Relaxed structures: Fm-3m ScS(100) on I4/mmm NbPd3(001)

9 cells of ScS(100) on 8 of NbPd3(001), with [01-1] along [110]; the film is strained by −0.2% and −0.2% in the plane and +0.3% along its normal. The learned potential PET-MAD placed the film on the substrate, for up to three pairs of terminations. DFT then relaxed up to 6 Å on each side of the interface, with the rest of the substrate held and the rest of the film rigid, and the same atoms of each slab alone.

The interface (24 Nb, 72 Pd, 45 S and 45 Sc atoms), relaxed in r2SCAN+rVV10:
186
Lattice="7.7926 7.7926 0 -7.7926 7.7926 0 0 0 35.84" pbc="T T F"
Pd 0.002 1.951 6.517
Pd -1.946 3.899 6.517
Pd 1.95 3.899 6.517
Pd -3.895 5.847 6.517
Pd 0.002 5.847 6.517
Pd 3.898 5.847 6.517
Pd -5.843 7.795 6.517
Pd -1.946 7.795 6.517
Pd 1.95 7.795 6.517
Pd 5.846 7.795 6.517
Pd -3.895 9.743 6.517
Pd 0.002 9.743 6.517
Pd 3.898 9.743 6.517
Pd -1.946 11.691 6.517
Pd 1.95 11.691 6.517
Pd 0.002 13.64 6.517
Nb 0.003 0.004 8.365
Pd -1.95 1.95 8.385
Pd 1.947 1.95 8.385
Nb -3.893 3.9 8.365
Nb 0.003 3.9 8.365
Nb 3.899 3.9 8.365
Pd -5.846 5.847 8.385
Pd -1.95 5.847 8.385
Pd 1.947 5.847 8.385
Pd 5.843 5.847 8.385
Nb -3.893 7.796 8.365
Nb 0.003 7.796 8.365
Nb 3.899 7.796 8.365
Pd -1.95 9.743 8.385
Pd 1.947 9.743 8.385
Nb 0.003 11.693 8.365
Pd 0.002 1.948 10.393
Pd -1.947 3.897 10.392
Pd 1.949 3.897 10.392
Pd -3.894 5.845 10.393
Pd 0.002 5.845 10.393
Pd 3.898 5.845 10.393
Pd -5.843 7.793 10.392
Pd -1.947 7.793 10.392
Pd 1.949 7.793 10.392
Pd 5.846 7.793 10.392
Pd -3.894 9.741 10.393
Pd 0.002 9.741 10.393
Pd 3.898 9.741 10.393
Pd -1.947 11.689 10.392
Pd 1.95 11.689 10.392
Pd 0.002 13.637 10.393
Nb 1.929 1.991 12.325
Nb -1.926 5.839 12.343
Pd -3.892 7.794 12.332
Nb -1.927 9.748 12.343
Nb 1.928 13.597 12.325
Pd -0.002 3.917 12.39
Pd 3.908 3.931 12.383
Nb 5.837 5.849 12.388
Nb 1.966 5.868 12.401
Pd 0.027 7.794 12.399
Pd 3.906 7.793 12.428
Pd 7.745 7.793 12.357
Nb 1.966 9.719 12.401
Nb 5.837 9.738 12.387
Pd -0.003 11.669 12.39
Pd 3.908 11.656 12.382
Pd -5.889 7.794 14.188
Pd -3.895 5.831 14.261
Pd -1.959 7.794 14.307
Pd -3.896 9.755 14.264
Pd -0.03 1.978 14.364
Pd -1.93 3.909 14.42
Pd 1.952 3.957 14.374
Pd 0.016 5.859 14.42
Pd 5.874 7.794 14.436
Pd 0.015 9.729 14.421
Pd 1.951 11.63 14.373
Pd -1.93 11.679 14.421
Pd -0.031 13.61 14.364
Pd 3.934 5.843 14.452
Pd 1.967 7.794 14.457
Pd 3.934 9.745 14.451
Nb -4.066 7.791 16.103
Pd 1.942 1.986 16.241
Pd 1.941 13.602 16.238
Nb -3.877 4.048 16.306
Nb -7.582 7.795 16.283
Nb -0.13 7.796 16.336
Nb -3.876 11.542 16.307
Nb 0.03 3.919 16.405
Pd -1.998 5.917 16.391
Nb 3.993 7.795 16.393
Pd -2 9.671 16.393
Nb 0.032 11.669 16.408
Pd -1.926 1.936 16.576
Pd 2.034 5.922 16.576
Pd 2.034 9.668 16.576
Pd -1.927 13.653 16.576
S -0.993 2.694 18.687
S 1.445 5.106 18.721
S -6.314 7.802 18.71
S 1.443 10.5 18.717
S -0.992 12.909 18.687
S -3.674 5.089 18.77
Sc -3.399 7.807 18.822
S -0.863 7.801 18.818
S -3.675 10.518 18.774
Sc 1.578 2.547 18.872
Sc -1.113 5.261 18.919
Sc 4.104 5.297 18.894
Sc 1.64 7.802 18.885
S 4.13 7.802 18.875
Sc 6.637 7.801 18.894
Sc -1.116 10.342 18.919
Sc 4.104 10.307 18.893
Sc 1.579 13.059 18.87
Sc -1.064 2.604 21.296
Sc -3.668 5.191 21.338
Sc 1.537 5.199 21.322
Sc -6.263 7.802 21.319
Sc -3.668 10.415 21.341
Sc 1.536 10.407 21.319
Sc -1.063 13.002 21.296
S 1.532 2.601 21.428
S -1.065 5.202 21.449
S 4.132 5.207 21.434
S -3.666 7.803 21.4
Sc -1.056 7.803 21.352
S 1.544 7.803 21.437
Sc 4.148 7.803 21.381
S 6.738 7.803 21.427
S -1.065 10.403 21.449
S 4.131 10.399 21.434
S 1.533 13.004 21.427
S -1.062 2.608 23.999
Sc 1.536 2.608 23.999
S -3.659 5.206 23.999
Sc -1.062 5.206 23.999
S 1.536 5.206 23.999
Sc 4.133 5.206 23.999
S -6.257 7.803 23.999
Sc -3.659 7.803 23.999
S -1.062 7.803 23.999
Sc 1.536 7.803 23.999
S 4.133 7.803 23.999
Sc 6.731 7.803 23.999
S -3.659 10.401 23.999
Sc -1.062 10.401 23.999
S 1.536 10.401 23.999
Sc 4.133 10.401 23.999
S -1.062 12.999 23.999
Sc 1.536 12.999 23.999
S 1.533 2.602 26.543
S -1.064 5.2 26.543
S 4.131 5.2 26.543
S -3.662 7.798 26.543
S 1.533 7.798 26.543
S 6.728 7.798 26.543
S -1.064 10.395 26.543
S 4.131 10.395 26.543
S 1.533 12.993 26.543
Sc -1.063 2.603 26.627
Sc -3.66 5.2 26.627
Sc 1.534 5.2 26.627
Sc -6.258 7.798 26.627
Sc -1.063 7.798 26.627
Sc 4.132 7.798 26.627
Sc -3.66 10.396 26.627
Sc 1.534 10.396 26.627
Sc -1.063 12.993 26.627
Sc 1.532 2.605 29.005
Sc -1.065 5.202 29.005
Sc 4.13 5.202 29.005
Sc -3.663 7.8 29.005
Sc 1.532 7.8 29.005
Sc 6.728 7.8 29.005
Sc -1.065 10.398 29.005
Sc 4.13 10.398 29.005
Sc 1.532 12.995 29.005
S -1.065 2.604 29.314
S -3.663 5.202 29.314
S 1.532 5.202 29.314
S -6.26 7.8 29.314
S -1.065 7.8 29.314
S 4.13 7.8 29.314
S -3.663 10.397 29.314
S 1.532 10.397 29.314
S -1.065 12.995 29.314

The strained slab of Fm-3m ScS(100) alone (45 S and 45 Sc atoms), relaxed in r2SCAN+rVV10:
90
Lattice="7.7926 7.7926 0 -7.7926 7.7926 0 0 0 24" pbc="T T F"
S -1.05 2.616 6.645
S -3.648 5.213 6.645
S 1.547 5.213 6.645
S -6.246 7.811 6.645
S -1.05 7.811 6.645
S 4.145 7.811 6.645
S -3.648 10.409 6.645
S 1.547 10.409 6.645
S -1.051 13.006 6.645
Sc 1.547 2.616 6.998
Sc -1.051 5.214 6.998
Sc 4.144 5.214 6.998
Sc -3.648 7.811 6.998
Sc 1.547 7.811 6.998
Sc 6.742 7.811 6.998
Sc -1.051 10.409 6.998
Sc 4.144 10.409 6.998
Sc 1.547 13.006 6.998
Sc -1.05 2.616 9.337
Sc -3.647 5.213 9.337
Sc 1.548 5.213 9.337
Sc -6.245 7.811 9.337
Sc -1.05 7.811 9.337
Sc 4.146 7.811 9.337
Sc -3.647 10.408 9.337
Sc 1.548 10.408 9.337
Sc -1.05 13.006 9.337
S 1.548 2.616 9.462
S -1.05 5.213 9.462
S 4.146 5.213 9.462
S -3.647 7.811 9.462
S 1.548 7.811 9.462
S 6.743 7.811 9.462
S -1.05 10.408 9.462
S 4.146 10.408 9.462
S 1.548 13.006 9.462
S -1.049 2.619 12.003
Sc 1.549 2.619 12.003
S -3.646 5.216 12.003
Sc -1.049 5.216 12.003
S 1.549 5.216 12.003
Sc 4.146 5.216 12.003
S -6.244 7.814 12.003
Sc -3.646 7.814 12.003
S -1.049 7.814 12.003
Sc 1.549 7.814 12.003
S 4.146 7.814 12.003
Sc 6.744 7.814 12.003
S -3.646 10.411 12.003
Sc -1.049 10.411 12.003
S 1.549 10.411 12.003
Sc 4.146 10.411 12.003
S -1.049 13.009 12.003
Sc 1.549 13.009 12.003
S 1.546 2.613 14.546
S -1.051 5.21 14.546
S 4.144 5.21 14.546
S -3.649 7.808 14.546
S 1.546 7.808 14.546
S 6.741 7.808 14.546
S -1.051 10.405 14.546
S 4.144 10.405 14.546
S 1.546 13.003 14.546
Sc -1.05 2.613 14.63
Sc -3.647 5.211 14.63
Sc 1.548 5.211 14.63
Sc -6.245 7.808 14.63
Sc -1.05 7.808 14.63
Sc 4.145 7.808 14.63
Sc -3.648 10.406 14.63
Sc 1.547 10.406 14.63
Sc -1.05 13.003 14.63
Sc 1.545 2.615 17.009
Sc -1.052 5.213 17.009
Sc 4.143 5.213 17.009
Sc -3.65 7.81 17.009
Sc 1.545 7.81 17.009
Sc 6.74 7.81 17.009
Sc -1.052 10.408 17.009
Sc 4.143 10.408 17.009
Sc 1.545 13.005 17.009
S -1.052 2.615 17.317
S -3.65 5.212 17.317
S 1.546 5.212 17.317
S -6.247 7.81 17.317
S -1.052 7.81 17.317
S 4.143 7.81 17.317
S -3.65 10.407 17.317
S 1.546 10.407 17.317
S -1.052 13.005 17.317

The interface (24 Nb, 72 Pd, 45 S and 45 Sc atoms), relaxed in r2SCAN+rVV10:
186
Lattice="7.7926 7.7926 0 -7.7926 7.7926 0 0 0 36" pbc="T T F"
Pd -0.002 0.004 6.531
Pd -3.898 3.9 6.531
Pd -0.002 3.901 6.531
Pd 3.894 3.901 6.531
Pd -3.898 7.797 6.531
Pd -0.002 7.797 6.531
Pd 3.894 7.797 6.531
Pd -0.002 11.693 6.531
Nb -1.948 1.952 6.59
Nb 1.949 1.952 6.59
Nb -5.844 5.848 6.59
Nb -1.948 5.848 6.59
Nb 1.949 5.848 6.59
Nb 5.845 5.848 6.59
Nb -1.948 9.745 6.59
Nb 1.949 9.745 6.59
Pd 0.002 1.949 8.506
Pd -1.947 3.897 8.505
Pd 1.949 3.897 8.505
Pd -3.895 5.846 8.506
Pd 0.002 5.846 8.506
Pd 3.898 5.846 8.506
Pd -5.843 7.793 8.505
Pd -1.947 7.793 8.505
Pd 1.949 7.793 8.505
Pd 5.845 7.793 8.505
Pd -3.895 9.742 8.506
Pd 0.002 9.742 8.506
Pd 3.898 9.742 8.506
Pd -1.947 11.69 8.505
Pd 1.949 11.69 8.505
Pd 0.002 13.638 8.506
Pd -1.948 1.95 10.508
Pd 1.948 1.95 10.508
Nb -0.004 3.898 10.545
Nb 3.892 3.898 10.545
Pd -5.844 5.846 10.508
Pd -1.948 5.846 10.508
Pd 1.949 5.846 10.508
Pd 5.845 5.846 10.508
Nb -3.9 7.795 10.545
Nb -0.004 7.795 10.545
Nb 3.892 7.795 10.545
Nb 7.788 7.795 10.545
Pd -1.948 9.742 10.508
Pd 1.949 9.742 10.508
Nb -0.004 11.691 10.545
Nb 3.892 11.691 10.545
Pd 0.023 1.95 12.518
Pd -1.927 3.907 12.501
Pd 1.961 3.887 12.545
Pd 0 5.839 12.529
Pd 3.895 5.821 12.516
Pd -3.897 5.872 12.512
Pd -5.832 7.806 12.542
Pd -1.967 7.801 12.535
Pd 1.929 7.779 12.494
Pd 5.863 7.783 12.504
Pd -0.026 9.742 12.505
Pd 3.899 9.74 12.475
Pd -1.968 11.684 12.537
Pd 1.928 11.704 12.491
Pd -0.003 13.645 12.528
Pd -3.9 9.744 12.569
Nb -1.916 1.948 14.412
Pd -3.899 3.908 14.425
Pd 3.893 7.78 14.439
Nb 1.92 9.74 14.378
Nb 1.951 5.824 14.505
Nb -5.842 5.868 14.489
Nb -1.953 5.858 14.492
Pd -0.028 7.8 14.531
Pd -0.029 11.682 14.528
Nb -1.955 13.625 14.501
Pd 0.029 3.879 14.569
Pd -7.764 7.813 14.566
Nb -5.83 9.743 14.625
Nb -1.966 9.742 14.589
Pd -3.898 7.802 14.664
Pd -3.897 11.687 14.676
Pd 3.893 9.744 16.24
Pd 1.959 7.796 16.337
Pd 1.961 11.686 16.321
Pd -1.98 3.89 16.352
Pd 5.817 7.799 16.362
Pd -0.002 13.631 16.442
Pd -0.037 1.949 16.53
Pd -3.902 5.764 16.463
Pd -0.002 5.851 16.45
Pd 3.891 5.926 16.494
Pd 0.018 9.742 16.451
Pd 1.929 3.918 16.595
Pd -5.861 7.768 16.588
Pd -1.921 7.777 16.567
Pd -3.89 9.739 16.626
Pd -1.914 11.703 16.573
Sc 4.018 4.415 18.732
Sc -3.773 7.171 18.747
Sc 4.038 9.68 18.738
Sc -1.106 4.479 18.8
Sc 1.404 7.076 18.827
Sc 6.677 7.1 18.807
Sc 1.397 12.292 18.812
S -1.131 1.894 18.918
Sc 1.484 1.899 18.928
S -3.752 4.529 18.946
S -1.18 7.088 18.922
S 4.04 7.052 18.941
Sc -1.216 9.688 18.921
S 1.407 9.684 18.896
S -1.183 12.287 18.938
S 1.452 4.484 18.979
S -6.343 7.098 18.961
S -3.764 9.689 19.064
Sc -1.169 1.896 21.53
S 1.432 1.893 21.515
Sc -3.761 4.488 21.536
S -1.166 4.494 21.487
S 4.034 4.496 21.487
S -3.758 7.085 21.488
Sc -1.156 7.09 21.537
S 1.438 7.088 21.485
Sc 4.031 7.095 21.538
S 6.628 7.087 21.487
S -1.159 9.686 21.509
Sc 1.443 9.688 21.522
S 4.035 9.687 21.461
Sc -1.153 12.281 21.544
S 1.438 12.286 21.483
Sc 1.427 4.494 21.558
Sc -6.361 7.085 21.55
Sc -3.757 9.685 21.599
S -1.161 1.894 24.118
Sc 1.436 1.894 24.118
S -3.759 4.492 24.118
Sc -1.161 4.492 24.118
S 1.436 4.492 24.118
Sc 4.034 4.492 24.118
S -6.356 7.09 24.118
Sc -3.759 7.09 24.118
S -1.161 7.09 24.118
Sc 1.436 7.089 24.118
S 4.034 7.09 24.118
Sc 6.631 7.09 24.118
S -3.759 9.687 24.118
Sc -1.161 9.687 24.118
S 1.436 9.687 24.118
Sc 4.034 9.687 24.118
S -1.161 12.285 24.118
Sc 1.436 12.285 24.118
Sc -1.163 1.889 26.745
S 1.434 1.888 26.662
Sc -3.76 4.486 26.745
S -1.164 4.486 26.662
Sc 1.435 4.486 26.745
S 4.031 4.486 26.662
Sc -6.358 7.084 26.745
S -3.761 7.083 26.662
Sc -1.162 7.084 26.745
S 1.434 7.083 26.662
Sc 4.033 7.084 26.745
S 6.629 7.083 26.662
Sc -3.76 9.681 26.745
S -1.164 9.681 26.662
Sc 1.435 9.681 26.745
S 4.031 9.681 26.662
Sc -1.163 12.279 26.745
S 1.434 12.279 26.662
Sc 1.433 1.891 29.124
Sc -1.165 4.489 29.124
Sc 4.03 4.489 29.124
Sc -3.762 7.086 29.124
Sc 1.433 7.086 29.124
Sc 6.628 7.086 29.124
Sc -1.165 9.684 29.124
Sc 4.03 9.684 29.124
Sc 1.433 12.281 29.124
S -1.164 1.89 29.433
S -3.762 4.488 29.433
S 1.433 4.488 29.433
S -6.36 7.085 29.433
S -1.165 7.085 29.433
S 4.031 7.085 29.433
S -3.762 9.683 29.433
S 1.433 9.683 29.433
S -1.164 12.28 29.433
